Relaxed crystal structures

Ba3MgSi2O8 (P-3m1), relaxed in HSE06:
{"group": "P-3m1", "cell": {"a": 5.617, "c": 7.272}, "sites": [["Ba", "1a", 0, 0, 0], ["Ba", "2d", "1/3", "2/3", 0.3267], ["Mg", "1b", 0, 0, 0.5], ["Si", "2d", "1/3", "2/3", 0.7617], ["O", "2d", "1/3", "2/3", 0.9815], ["O", "6i", 0.1758, 0.3516, 0.6772]]}

BaPb2MgF8 (P4/mmm), relaxed in HSE06:
{"group": "P4/mmm", "cell": {"a": 4.034, "c": 11.193}, "sites": [["Mg", "1a", 0, 0, 0], ["Ba", "1b", 0, 0, 0.5], ["Pb", "2h", 0.5, 0.5, 0.2172], ["F", "2f", 0, 0.5, 0], ["F", "2g", 0, 0, 0.1729], ["F", "4i", 0, 0.5, 0.3524]]}

LiTlBaMgF6 (F-43m), relaxed in HSE06:
{"group": "F-43m", "cell": {"a": 8.165}, "sites": [["Mg", "4a", 0, 0, 0], ["Li", "4b", 0.5, 0.5, 0.5], ["Ba", "4c", 0.25, 0.25, 0.25], ["Tl", "4d", 0.75, 0.75, 0.75], ["F", "24f", 0.2441, 0, 0]]}

BaPbMgF6 (I4mm), relaxed in HSE06:
{"group": "I4mm", "cell": {"a": 3.975, "c": 16.701}, "sites": [["Mg", "2a", 0, 0, 0], ["Ba", "2a", 0, 0, 0.6391], ["Pb", "2a", 0, 0, 0.3307], ["F", "4b", 0, 0.5, 0.013], ["F", "4b", 0, 0.5, 0.2504], ["F", "2a", 0, 0, 0.1214], ["F", "2a", 0, 0, 0.8851]]}

BaPb2MgF8 (P4mm), relaxed in HSE06:
{"group": "P4mm", "cell": {"a": 4.03, "c": 11.383}, "sites": [["Mg", "1a", 0, 0, 0], ["Ba", "1b", 0.5, 0.5, 0.2017], ["Pb", "1a", 0, 0, 0.4818], ["Pb", "1b", 0.5, 0.5, 0.7555], ["F", "2c", 0.5, 0, 0.0167], ["F", "2c", 0.5, 0, 0.3629], ["F", "2c", 0.5, 0, 0.6373], ["F", "1a", 0, 0, 0.1747], ["F", "1a", 0, 0, 0.8319]]}

LiBaPb2MgF9 (I4mm), relaxed in HSE06:
{"group": "I4mm", "cell": {"a": 3.945, "c": 24.579}, "sites": [["Mg", "2a", 0, 0, 0], ["Li", "2a", 0, 0, 0.1773], ["Ba", "2a", 0, 0, 0.5954], ["Pb", "2a", 0, 0, 0.7607], ["Pb", "2a", 0, 0, 0.3854], ["F", "4b", 0, 0.5, 0.0086], ["F", "4b", 0, 0.5, 0.1693], ["F", "4b", 0, 0.5, 0.3306], ["F", "2a", 0, 0, 0.9216], ["F", "2a", 0, 0, 0.0836], ["F", "2a", 0, 0, 0.2524]]}

LiBaPb2MgF9 (Cm), relaxed in HSE06:
{"group": "Cm", "cell": {"a": 24.971, "b": 3.987, "c": 4.065, "beta": 98.17}, "sites": [["Li", "2a", 0, 0, 0], ["Ba", "2a", 0.4226, 0, 0.4526], ["Pb", "2a", 0.2118, 0, 0.112], ["Pb", "2a", 0.586, 0, 0.4422], ["Mg", "2a", 0.8309, 0, 0.8696], ["F", "2a", 0.0761, 0, 0.1084], ["F", "2a", 0.1602, 0, 0.6128], ["F", "2a", 0.3386, 0, 0.8816], ["F", "2a", 0.4968, 0, 1.0291], ["F", "2a", 0.6558, 0, 0.1129], ["F", "2a", 0.7531, 0, 0.8212], ["F", "2a", 0.8396, 0, 0.3798], ["F", "2a", 0.9126, 0, 0.9413], ["F", "2a", 0.9926, 0, 0.5141]]}

BaLaMgTaO6 (F-43m), relaxed in HSE06:
{"group": "F-43m", "cell": {"a": 8.037}, "sites": [["Ta", "4a", 0, 0, 0], ["Mg", "4b", 0.5, 0.5, 0.5], ["Ba", "4c", 0.25, 0.25, 0.25], ["La", "4d", 0.75, 0.75, 0.75], ["O", "24f", 0.2453, 0, 0]]}

LiBaPb2MgF9 (Cm), relaxed in HSE06:
{"group": "Cm", "cell": {"a": 24.981, "b": 3.95, "c": 3.992, "beta": 97.91}, "sites": [["Li", "2a", 0, 0, 0], ["Pb", "2a", 0.4258, 0, 0.3856], ["Pb", "2a", 0.2174, 0, 0.1635], ["Ba", "2a", 0.5877, 0, 0.5791], ["Mg", "2a", 0.8346, 0, 0.8721], ["F", "2a", 0.0765, 0, 0.0721], ["F", "2a", 0.1635, 0, 0.6501], ["F", "2a", 0.3433, 0, 0.8991], ["F", "2a", 0.4947, 0, 0.0191], ["F", "2a", 0.6622, 0, 0.1475], ["F", "2a", 0.7568, 0, 0.8214], ["F", "2a", 0.8431, 0, 0.3859], ["F", "2a", 0.9168, 0, 0.968], ["F", "2a", 0.9953, 0, 0.508]]}

LiBaPb2MgF9 (Cm), relaxed in HSE06:
{"group": "Cm", "cell": {"a": 5.643, "b": 5.6, "c": 12.628, "beta": 101.76}, "sites": [["Li", "2a", 0, 0, 0], ["Ba", "2a", 0.5819, 0, 0.1752], ["Pb", "2a", 0.1779, 0, 0.4346], ["Pb", "2a", 0.3909, 0, 0.8511], ["Mg", "2a", 0.8576, 0, 0.6686], ["F", "2a", 0.0741, 0, 0.1529], ["F", "2a", 0.9501, 0, 0.8332], ["F", "2a", 0.7976, 0, 0.513], ["F", "4b", 0.4043, 0.2511, 0.3254], ["F", "4b", 0.1253, 0.2445, 0.6858], ["F", "4b", 0.2601, 0.2443, 0.99]]}
